Relaxed structures: amorphous Si0.8B0.2O1.38N0.35 on GaN

The learned potential PET-MAD made the insulator by melting and quenching. DFT then relaxed each cell, the stacks only partly.

A periodic stack with two interfaces, and hydrogen caps where the channel is cut (B9Ga120H18N137O69Si36), relaxed in r2SCAN:
389
Lattice="9.5674 5.5237 0 -9.5674 5.5237 0 0 0 46.617" pbc="T T T"
Ga -1.5 2.736 0.044
Ga 3.232 5.443 0.008
Ga -6.412 5.611 0.034
Ga 6.391 5.556 0.034
Ga -1.588 8.329 0.026
Ga 0.01 0.014 0.073
Ga 1.627 2.694 0.119
Ga -3.117 5.521 0.062
Ga 0.032 5.51 0.074
N -4.798 4.607 0.516
N 1.621 10.08 0.541
N -3.17 1.907 0.629
N 4.851 4.554 0.65
N 3.244 7.329 0.558
N -1.562 4.573 0.688
N 1.596 4.567 0.658
N 7.985 4.643 0.686
N -6.294 7.384 0.713
N -3.141 7.363 0.672
N -0.003 7.362 0.656
N 0.012 1.802 0.802
Ga -3.186 1.855 2.581
Ga -4.784 4.598 2.561
Ga -1.588 4.595 2.615
Ga 1.592 4.598 2.607
Ga 4.796 4.588 2.585
Ga 7.97 4.611 2.612
Ga -6.36 7.373 2.63
Ga -3.186 7.374 2.596
Ga -0.006 7.368 2.597
Ga 3.202 7.36 2.555
Ga 1.595 10.118 2.577
Ga -0.005 1.837 2.672
N 0 0 3.237
N -4.784 2.762 3.237
N -1.595 2.762 3.237
N 1.595 2.762 3.237
N 4.784 2.762 3.237
N -6.378 5.524 3.237
N -3.189 5.524 3.237
N 0 5.524 3.237
N 3.189 5.524 3.237
N 6.378 5.524 3.237
N -1.595 8.286 3.237
N 1.595 8.286 3.237
Ga 0 0 5.194
Ga -4.784 2.762 5.194
Ga -1.595 2.762 5.194
Ga 1.595 2.762 5.194
Ga 4.784 2.762 5.194
Ga -6.378 5.524 5.194
Ga -3.189 5.524 5.194
Ga 0 5.524 5.194
Ga 3.189 5.524 5.194
Ga 6.378 5.524 5.194
Ga -1.595 8.286 5.194
Ga 1.595 8.286 5.194
N -3.189 1.841 5.834
N 0 1.841 5.834
N 3.189 1.841 5.834
N -7.973 4.603 5.834
N -4.784 4.603 5.834
N -1.595 4.603 5.834
N 1.595 4.603 5.834
N 4.784 4.603 5.834
N 7.973 4.603 5.834
N -3.189 7.365 5.834
N 0 7.365 5.834
N 3.189 7.365 5.834
Ga -3.189 1.841 7.792
Ga 0 1.841 7.792
Ga 3.189 1.841 7.792
Ga -7.973 4.603 7.792
Ga -4.784 4.603 7.792
Ga -1.595 4.603 7.792
Ga 1.595 4.603 7.792
Ga 4.784 4.603 7.792
Ga 7.973 4.603 7.792
Ga -3.189 7.365 7.792
Ga 0 7.365 7.792
Ga 3.189 7.365 7.792
N 0 0 8.432
N -4.784 2.762 8.432
N -1.595 2.762 8.432
N 1.595 2.762 8.432
N 4.784 2.762 8.432
N -6.378 5.524 8.432
N -3.189 5.524 8.432
N 0 5.524 8.432
N 3.189 5.524 8.432
N 6.378 5.524 8.432
N -1.595 8.286 8.432
N 1.595 8.286 8.432
Ga 0 0 10.389
Ga -4.784 2.762 10.389
Ga -1.595 2.762 10.389
Ga 1.595 2.762 10.389
Ga 4.784 2.762 10.389
Ga -6.378 5.524 10.389
Ga -3.189 5.524 10.389
Ga 0 5.524 10.389
Ga 3.189 5.524 10.389
Ga 6.378 5.524 10.389
Ga -1.595 8.286 10.389
Ga 1.595 8.286 10.389
N -3.189 1.841 11.029
N 0 1.841 11.029
N 3.189 1.841 11.029
N -7.973 4.603 11.029
N -4.784 4.603 11.029
N -1.595 4.603 11.029
N 1.595 4.603 11.029
N 4.784 4.603 11.029
N 7.973 4.603 11.029
N -3.189 7.365 11.029
N 0 7.365 11.029
N 3.189 7.365 11.029
H -3.189 1.841 12.049
H 0 1.841 12.049
H 3.189 1.841 12.049
H -7.973 4.603 12.049
H -1.595 4.603 12.049
H 4.784 4.603 12.049
H -3.189 7.365 12.049
H 0 7.365 12.049
H 3.189 7.365 12.049
H -3.189 1.841 16.009
H 0 1.841 16.009
H 3.189 1.841 16.009
H -7.973 4.603 16.009
H -1.595 4.603 16.009
H 4.784 4.603 16.009
H -3.189 7.365 16.009
H 0 7.365 16.009
H 3.189 7.365 16.009
N -3.189 1.841 17.029
N 0 1.841 17.029
N 3.189 1.841 17.029
N -7.973 4.603 17.029
N -4.784 4.603 17.029
N -1.595 4.603 17.029
N 1.595 4.603 17.029
N 4.784 4.603 17.029
N 7.973 4.603 17.029
N -3.189 7.365 17.029
N 0 7.365 17.029
N 3.189 7.365 17.029
Ga 0 0 17.669
Ga -4.784 2.762 17.669
Ga -1.595 2.762 17.669
Ga 1.595 2.762 17.669
Ga 4.784 2.762 17.669
Ga -6.378 5.524 17.669
Ga -3.189 5.524 17.669
Ga 0 5.524 17.669
Ga 3.189 5.524 17.669
Ga 6.378 5.524 17.669
Ga -1.595 8.286 17.669
Ga 1.595 8.286 17.669
N 0 0 19.626
N -4.784 2.762 19.626
N -1.595 2.762 19.626
N 1.595 2.762 19.626
N 4.784 2.762 19.626
N -6.378 5.524 19.626
N -3.189 5.524 19.626
N 0 5.524 19.626
N 3.189 5.524 19.626
N 6.378 5.524 19.626
N -1.595 8.286 19.626
N 1.595 8.286 19.626
Ga -3.189 1.841 20.266
Ga 0 1.841 20.266
Ga 3.189 1.841 20.266
Ga -7.973 4.603 20.266
Ga -4.784 4.603 20.266
Ga -1.595 4.603 20.266
Ga 1.595 4.603 20.266
Ga 4.784 4.603 20.266
Ga 7.973 4.603 20.266
Ga -3.189 7.365 20.266
Ga 0 7.365 20.266
Ga 3.189 7.365 20.266
N -3.189 1.841 22.223
N 0 1.841 22.223
N 3.189 1.841 22.223
N -7.973 4.603 22.223
N -4.784 4.603 22.223
N -1.595 4.603 22.223
N 1.595 4.603 22.223
N 4.784 4.603 22.223
N 7.973 4.603 22.223
N -3.189 7.365 22.223
N 0 7.365 22.223
N 3.189 7.365 22.223
Ga 0 0 22.863
Ga -4.784 2.762 22.863
Ga -1.595 2.762 22.863
Ga 1.595 2.762 22.863
Ga 4.784 2.762 22.863
Ga -6.378 5.524 22.863
Ga -3.189 5.524 22.863
Ga 0 5.524 22.863
Ga 3.189 5.524 22.863
Ga 6.378 5.524 22.863
Ga -1.595 8.286 22.863
Ga 1.595 8.286 22.863
N 0 0 24.82
N -4.784 2.762 24.82
N -1.595 2.762 24.82
N 1.595 2.762 24.82
N 4.784 2.762 24.82
N -6.378 5.524 24.82
N -3.189 5.524 24.82
N 0 5.524 24.82
N 3.189 5.524 24.82
N 6.378 5.524 24.82
N -1.595 8.286 24.82
N 1.595 8.286 24.82
Ga -3.173 1.848 25.439
Ga -4.79 4.605 25.434
Ga 1.578 4.598 25.429
Ga 4.785 4.583 25.442
Ga 7.96 4.602 25.392
Ga -3.181 7.362 25.419
Ga 1.613 10.112 25.432
Ga 0.003 1.874 25.472
Ga 3.186 1.861 25.501
Ga -1.627 4.584 25.5
Ga -0.006 7.386 25.524
Ga 3.183 7.392 25.486
N -3.165 1.842 27.343
N 7.902 4.658 27.293
N -3.133 7.343 27.317
N 1.642 10.096 27.34
N 0.058 1.92 27.417
N 4.731 4.547 27.438
N -4.85 4.599 27.364
N 1.546 4.662 27.38
N 3.189 1.923 27.491
N -1.717 4.553 27.469
N 3.18 7.399 27.54
N -0.05 7.435 27.561
Ga 0.005 0.015 27.78
Ga 3.159 5.529 27.81
Ga 6.316 5.549 27.913
Ga -4.714 2.795 28.02
Ga -0.092 5.523 28.001
Ga -6.402 5.573 27.977
Ga -3.319 5.558 28.025
Ga -1.707 8.415 28.057
Ga -1.56 2.674 28.227
Ga 1.605 2.857 28.184
Ga -4.644 8.18 28.153
Ga 1.558 8.353 28.291
O -4.532 6.444 29.367
O -3.087 8.976 29.433
N 0.004 10.611 29.514
O -3.962 3.059 29.681
N -0.313 4.998 29.78
O 5.798 5.903 29.81
O -6.796 5.602 29.939
O 1.758 3.359 29.975
N -1.547 1.879 30.05
N 1.642 8.615 30.226
B -1.293 5.684 30.39
Si -3.189 1.899 30.479
Si -8.223 4.78 30.488
Si -0.753 0.48 30.71
Si 6.315 4.525 30.661
Si -5.372 6.104 30.727
Si 0.948 4.484 30.831
N -2.221 6.406 30.913
O 1.832 5.883 30.965
O 7.658 5.026 31.363
Si 2.109 7.445 31.404
O 3.72 7.551 31.489
O -5.007 4.842 31.633
O 5.207 4.133 31.717
N -8.896 5.838 31.694
O -5.455 7.401 31.653
O 6.138 7.266 32.062
O 0.179 4.055 32.212
Si -2.192 6.444 32.611
Si -4.573 8.345 32.675
Si 4.68 7.412 32.784
O 1.513 7.857 32.846
O -3.109 7.728 33.013
B 0.822 0.619 33.097
O -0.657 6.341 33.142
Si -4.448 4.724 33.178
O -2.888 5.064 33.154
O 1.922 1.334 33.531
Si 0.097 4.945 33.636
O 4.162 6.167 33.621
O -4.799 3.238 33.671
O 1.701 4.98 33.871
O -0.094 0.082 33.973
O 4.168 3.285 33.96
O -5.17 5.878 34.036
B 1.328 7.821 34.225
O -7.382 4.565 34.508
Si 2.944 5.708 34.622
Si -6.678 6.033 34.56
O 0.275 8.536 34.783
O -0.717 4.57 34.965
O 2.149 7.097 35.045
Si 0.606 10.092 35.026
B 4.514 3.621 35.309
N 3.73 4.761 35.807
O -4.058 8.372 35.817
O -2.529 6.459 35.869
O -6.697 6.492 36.093
Si -1.566 5.132 36.313
O -8.995 5.23 36.498
B -3.327 7.408 36.504
N -2.345 3.835 37.01
O -6.902 4.025 37.202
Si -7.501 5.517 37.153
O -0.435 5.744 37.317
O 3.684 7.076 37.428
Si 3.646 5.38 37.461
O -3.406 7.449 37.869
O 2.074 5.136 37.967
Si -3.511 3.891 38.117
Si 2.69 8.197 38.065
N -4.632 5.067 38.215
O 1.189 7.614 38.153
N 4.872 4.681 38.26
Si 0.782 6.049 38.307
O -7.559 6.377 38.484
Si -4.082 6.442 38.932
O -3.724 2.807 39.334
O 3.176 8.625 39.574
Si 5.22 5.117 39.759
O -5.305 7.119 39.794
O 0.339 5.893 39.879
Si -6.87 6.828 39.875
O -2.876 6.118 40.021
O 6.791 5.41 40.172
Si 4.506 8.108 40.307
N 1.695 2.487 40.608
N 4.383 6.465 40.582
O -7.436 5.635 40.944
O -0.566 0.584 41.012
O 4.661 4.274 41.107
Si 0.896 1.097 41.369
Si -2.592 5.764 41.533
Si 7.48 5.924 41.512
Si 0.308 5.967 41.47
B 4.325 5.509 41.628
N -4.624 3.408 41.825
O -2.332 4.145 41.84
B -3.183 3.097 41.988
O -1.178 6.391 42.032
Si 1.598 3.284 42.107
O 0.587 4.522 42.093
O 1.344 6.987 42.184
N -2.868 1.72 42.411
O -3.748 6.461 42.449
O 7.445 4.805 42.713
N 0.785 1.909 42.848
O 2.889 3.728 42.938
O 0.091 9.114 43.013
N 4.261 5.74 43.068
O 2.614 9.094 43.069
Si -5.406 3.73 43.273
Si 1.345 8.147 43.294
B 3.458 4.714 43.706
Si 5.568 6.674 43.659
Si -1.117 9.773 43.822
Si -4.148 6.344 43.992
O -5.278 5.14 44.112
Si 0.237 1.602 44.366
O 4.879 8.144 44.419
B -1.465 5.569 44.551
O 9.184 5.547 44.699
O -0.231 5.473 44.812
N -2.777 5.629 44.775
O -4.691 7.586 44.825
O 1.449 7.68 44.83
O -0.871 2.629 44.937
O 6.263 5.95 44.895
O -1.732 8.743 44.874
O 3.192 4.652 45.027
O 1.575 1.495 45.316
Ga -4.746 2.745 46.496
Ga -4.728 8.251 46.543
Ga 1.599 8.195 46.551

A periodic stack with two interfaces, and hydrogen caps where the channel is cut (B9Ga120H18N137O69Si36), relaxed in r2SCAN:
389
Lattice="9.5674 5.5237 0 -9.5674 5.5237 0 0 0 47.1517" pbc="T T T"
Ga -3.156 5.481 0.038
Ga 6.389 5.497 0.106
Ga 0.021 5.595 0.127
Ga -1.594 2.799 0.152
N 3.181 1.871 0.54
N 0.039 1.903 0.598
N 1.647 4.642 0.625
N -7.968 4.681 0.57
N -3.108 7.338 0.634
N 6.342 7.382 0.605
N -4.788 4.629 0.681
N -1.574 4.616 0.738
N 4.8 4.561 0.654
N 8.012 4.64 0.654
N 0.043 7.405 0.716
N 3.17 7.379 0.664
Ga 3.183 1.847 2.545
Ga 0.016 1.848 2.579
Ga -7.97 4.605 2.553
Ga -4.787 4.603 2.606
Ga -1.595 4.613 2.645
Ga 1.607 4.606 2.575
Ga 4.776 4.594 2.598
Ga -3.172 7.359 2.58
Ga 0.006 7.374 2.614
Ga 3.18 7.369 2.584
Ga 6.363 7.371 2.587
Ga -1.585 10.128 2.604
N 0 0 3.237
N -4.784 2.762 3.237
N -1.595 2.762 3.237
N 1.595 2.762 3.237
N 4.784 2.762 3.237
N -6.378 5.524 3.237
N -3.189 5.524 3.237
N 0 5.524 3.237
N 3.189 5.524 3.237
N 6.378 5.524 3.237
N -1.595 8.286 3.237
N 1.595 8.286 3.237
Ga 0 0 5.194
Ga -4.784 2.762 5.194
Ga -1.595 2.762 5.194
Ga 1.595 2.762 5.194
Ga 4.784 2.762 5.194
Ga -6.378 5.524 5.194
Ga -3.189 5.524 5.194
Ga 0 5.524 5.194
Ga 3.189 5.524 5.194
Ga 6.378 5.524 5.194
Ga -1.595 8.286 5.194
Ga 1.595 8.286 5.194
N -3.189 1.841 5.835
N 0 1.841 5.835
N 3.189 1.841 5.835
N -7.973 4.603 5.835
N -4.784 4.603 5.835
N -1.595 4.603 5.835
N 1.595 4.603 5.835
N 4.784 4.603 5.835
N 7.973 4.603 5.835
N -3.189 7.365 5.835
N 0 7.365 5.835
N 3.189 7.365 5.835
Ga -3.189 1.841 7.792
Ga 0 1.841 7.792
Ga 3.189 1.841 7.792
Ga -7.973 4.603 7.792
Ga -4.784 4.603 7.792
Ga -1.595 4.603 7.792
Ga 1.595 4.603 7.792
Ga 4.784 4.603 7.792
Ga 7.973 4.603 7.792
Ga -3.189 7.365 7.792
Ga 0 7.365 7.792
Ga 3.189 7.365 7.792
N 0 0 8.432
N -4.784 2.762 8.432
N -1.595 2.762 8.432
N 1.595 2.762 8.432
N 4.784 2.762 8.432
N -6.378 5.524 8.432
N -3.189 5.524 8.432
N 0 5.524 8.432
N 3.189 5.524 8.432
N 6.378 5.524 8.432
N -1.595 8.286 8.432
N 1.595 8.286 8.432
Ga 0 0 10.389
Ga -4.784 2.762 10.389
Ga -1.595 2.762 10.389
Ga 1.595 2.762 10.389
Ga 4.784 2.762 10.389
Ga -6.378 5.524 10.389
Ga -3.189 5.524 10.389
Ga 0 5.524 10.389
Ga 3.189 5.524 10.389
Ga 6.378 5.524 10.389
Ga -1.595 8.286 10.389
Ga 1.595 8.286 10.389
N -3.189 1.841 11.029
N 0 1.841 11.029
N 3.189 1.841 11.029
N -7.973 4.603 11.029
N -4.784 4.603 11.029
N -1.595 4.603 11.029
N 1.595 4.603 11.029
N 4.784 4.603 11.029
N 7.973 4.603 11.029
N -3.189 7.365 11.029
N 0 7.365 11.029
N 3.189 7.365 11.029
H -3.189 1.841 12.049
H 0 1.841 12.049
H 3.189 1.841 12.049
H -7.973 4.603 12.049
H -1.595 4.603 12.049
H 4.784 4.603 12.049
H -3.189 7.365 12.049
H 0 7.365 12.049
H 3.189 7.365 12.049
H -3.189 1.841 16.009
H 0 1.841 16.009
H 3.189 1.841 16.009
H -7.973 4.603 16.009
H -1.595 4.603 16.009
H 4.784 4.603 16.009
H -3.189 7.365 16.009
H 0 7.365 16.009
H 3.189 7.365 16.009
N -3.189 1.841 17.029
N 0 1.841 17.029
N 3.189 1.841 17.029
N -7.973 4.603 17.029
N -4.784 4.603 17.029
N -1.595 4.603 17.029
N 1.595 4.603 17.029
N 4.784 4.603 17.029
N 7.973 4.603 17.029
N -3.189 7.365 17.029
N 0 7.365 17.029
N 3.189 7.365 17.029
Ga 0 0 17.669
Ga -4.784 2.762 17.669
Ga -1.595 2.762 17.669
Ga 1.595 2.762 17.669
Ga 4.784 2.762 17.669
Ga -6.378 5.524 17.669
Ga -3.189 5.524 17.669
Ga 0 5.524 17.669
Ga 3.189 5.524 17.669
Ga 6.378 5.524 17.669
Ga -1.595 8.286 17.669
Ga 1.595 8.286 17.669
N 0 0 19.626
N -4.784 2.762 19.626
N -1.595 2.762 19.626
N 1.595 2.762 19.626
N 4.784 2.762 19.626
N -6.378 5.524 19.626
N -3.189 5.524 19.626
N 0 5.524 19.626
N 3.189 5.524 19.626
N 6.378 5.524 19.626
N -1.595 8.286 19.626
N 1.595 8.286 19.626
Ga -3.189 1.841 20.266
Ga 0 1.841 20.266
Ga 3.189 1.841 20.266
Ga -7.973 4.603 20.266
Ga -4.784 4.603 20.266
Ga -1.595 4.603 20.266
Ga 1.595 4.603 20.266
Ga 4.784 4.603 20.266
Ga 7.973 4.603 20.266
Ga -3.189 7.365 20.266
Ga 0 7.365 20.266
Ga 3.189 7.365 20.266
N -3.189 1.841 22.223
N 0 1.841 22.223
N 3.189 1.841 22.223
N -7.973 4.603 22.223
N -4.784 4.603 22.223
N -1.595 4.603 22.223
N 1.595 4.603 22.223
N 4.784 4.603 22.223
N 7.973 4.603 22.223
N -3.189 7.365 22.223
N 0 7.365 22.223
N 3.189 7.365 22.223
Ga 0 0 22.863
Ga -4.784 2.762 22.863
Ga -1.595 2.762 22.863
Ga 1.595 2.762 22.863
Ga 4.784 2.762 22.863
Ga -6.378 5.524 22.863
Ga -3.189 5.524 22.863
Ga 0 5.524 22.863
Ga 3.189 5.524 22.863
Ga 6.378 5.524 22.863
Ga -1.595 8.286 22.863
Ga 1.595 8.286 22.863
N 0 0 24.82
N -4.784 2.762 24.82
N -1.595 2.762 24.82
N 1.595 2.762 24.82
N 4.784 2.762 24.82
N -6.378 5.524 24.82
N -3.189 5.524 24.82
N 0 5.524 24.82
N 3.189 5.524 24.82
N 6.378 5.524 24.82
N -1.595 8.286 24.82
N 1.595 8.286 24.82
Ga 1.588 4.622 25.418
Ga -6.363 7.358 25.404
Ga -3.195 1.844 25.452
Ga -0.029 1.823 25.459
Ga -4.775 4.586 25.455
Ga -1.593 4.604 25.5
Ga 4.78 4.6 25.454
Ga -3.168 7.368 25.488
Ga 0.018 7.362 25.507
Ga 3.179 7.375 25.471
Ga -1.595 10.102 25.503
Ga 1.568 10.129 25.475
N -4.801 4.543 27.394
N 1.577 4.558 27.358
N 4.752 4.57 27.4
N -8.073 4.669 27.427
N -6.378 7.333 27.363
N 0.096 7.323 27.444
N 6.367 7.333 27.368
N -3.14 7.358 27.432
N 3.149 7.36 27.395
N -0.044 1.822 27.464
N -1.603 4.593 27.461
N -1.627 10.031 27.482
Ga 1.584 2.724 27.716
Ga -6.405 5.477 27.918
Ga 3.127 5.498 28.019
Ga 6.344 5.484 27.96
Ga -4.764 8.264 28.031
Ga -1.654 2.768 28.116
Ga -3.205 5.502 28.052
Ga 4.766 8.223 28.066
Ga 1.634 8.358 28.135
Ga 0.025 5.46 28.169
Ga 9.438 5.517 28.215
Ga -1.496 8.162 28.192
O -6.185 5.491 29.815
O -3.503 5.599 29.842
O -4.947 7.879 29.793
O 1.95 9.056 29.847
O -1.926 2.502 29.892
N 3.192 5.403 29.886
O 6.106 5.74 29.872
O -0.95 7.783 29.926
O 4.6 7.826 29.85
N 0.252 5.241 30.008
O 8.783 5.675 29.97
Si 4.523 6.316 30.401
Si -4.773 6.401 30.379
B -6.974 4.471 30.532
Si 7.536 6.552 30.517
Si 1.784 5.275 30.89
Si -0.224 6.698 30.892
O 1.346 6.744 31.519
O -6.995 4.68 31.877
O 2.002 4.094 32.029
O 4.562 6.143 31.992
O -4.943 6.375 31.958
O 7.129 6.624 32.099
O -1.115 6.664 32.267
Si -6.237 5.835 32.774
O 2.359 1.573 33.007
Si 5.725 6.692 32.958
O -4.282 2.7 33.32
Si 2.054 3.141 33.366
Si -0.539 6.833 33.776
O 0.692 7.865 33.842
O -5.54 5.064 34.018
O 0.568 3.141 34.078
O 0.132 5.437 34.248
O 5.714 5.708 34.25
Si -5.078 3.563 34.45
O 3.234 3.581 34.402
B -0.285 4.156 34.405
O 0.987 10.382 34.516
O -1.723 7.369 34.739
Si 1.476 8.818 34.844
O -1.572 4.026 34.892
O 3.047 8.415 34.854
O -2.156 1.778 35.147
B -2.49 3.106 35.258
Si 6.705 5.866 35.536
N 7.803 4.511 35.621
O -3.942 8.487 35.594
N -3.862 3.609 35.694
Si 3.997 3.101 35.767
Si -2.344 8.383 35.829
Si -0.067 10.319 35.808
O 0.657 8.897 36.3
N -6.201 7.209 36.361
B -6.144 5.97 36.628
O 0.055 0.595 36.693
O 3.839 4.317 36.853
O -6.004 4.686 36.906
N 5.866 6.211 37.03
Si -4.441 4.129 37.217
O -1.978 7.773 37.316
B -3.249 1.897 37.725
O -1.916 2.215 37.743
Si 4.697 5.244 37.835
Si -0.636 1.22 38.02
O -3.917 5.452 38.001
N -4.178 2.877 38.323
O 0.578 2.005 38.668
O 3.725 6.188 38.682
O 0.246 6.969 38.716
O 8.241 5.521 38.821
Si -1.297 7.388 38.751
N 5.691 4.178 38.901
O 0.33 4.639 38.897
B 0.796 5.835 39.307
B -4.249 8.484 39.34
Si -3.641 5.778 39.557
O -2.102 6.211 39.58
Si 0.5 3.229 39.746
Si 7.327 4.568 39.718
B 2.97 6.805 39.678
O -1.511 8.661 39.733
O -4.451 7.297 39.754
Si -4.645 2.943 39.973
O 3.319 8.079 40.059
O 2.077 3.335 40.292
N 1.889 6.013 40.265
N -0.79 3.044 40.737
N -4.263 4.569 40.655
O 5.606 7.244 40.766
Si 2.532 4.646 41.145
O 4.138 4.968 41.15
N 6.965 5.092 41.259
Si 5.457 5.83 41.596
Si -0.671 2.742 42.308
Si -4.313 4.691 42.416
B 7.408 4.307 42.475
O 2.042 4.286 42.66
N 0.72 1.774 42.889
O -4.228 6.189 43.029
N -3.186 9.076 43.02
O -1.671 1.63 43.141
O -3.143 3.774 43.09
O -5.667 4.04 43.051
O 5.104 6.29 43.104
N -0.819 10.071 43.07
O 3.35 2.223 43.336
O -0.567 4.113 43.255
Si -0.399 0.644 43.516
Si 1.894 2.862 43.502
O 1.522 9.954 43.903
Si -5.094 6.988 44.168
Si -6.539 4.347 44.38
Si -0.014 9.474 44.52
Si -3.173 9.055 44.631
Si -2.973 3.507 44.674
Si 5.046 6.271 44.673
Si -0.124 4.104 44.794
N 1.331 3.255 45.111
O -6.017 5.836 45.054
O 9.346 5.603 45.203
O 5.618 7.77 45.171
O 6.149 5.175 45.311
N -4.354 8.016 45.286
O -1.701 8.801 45.332
O -1.481 3.124 45.372
O 3.662 5.96 45.381
O -3.407 4.819 45.472
O -0.259 5.521 45.485
O 0.593 8.361 45.506
O 3.279 8.975 45.706
Ga 1.623 2.858 46.967
Ga 1.638 8.342 47.016
Ga -0.001 0.08 47.138
Ga -4.909 2.837 47.057
Ga -6.329 5.535 47.122
Ga 3.24 5.564 47.146
Ga -4.723 8.237 47.127
Ga -1.493 8.293 47.144
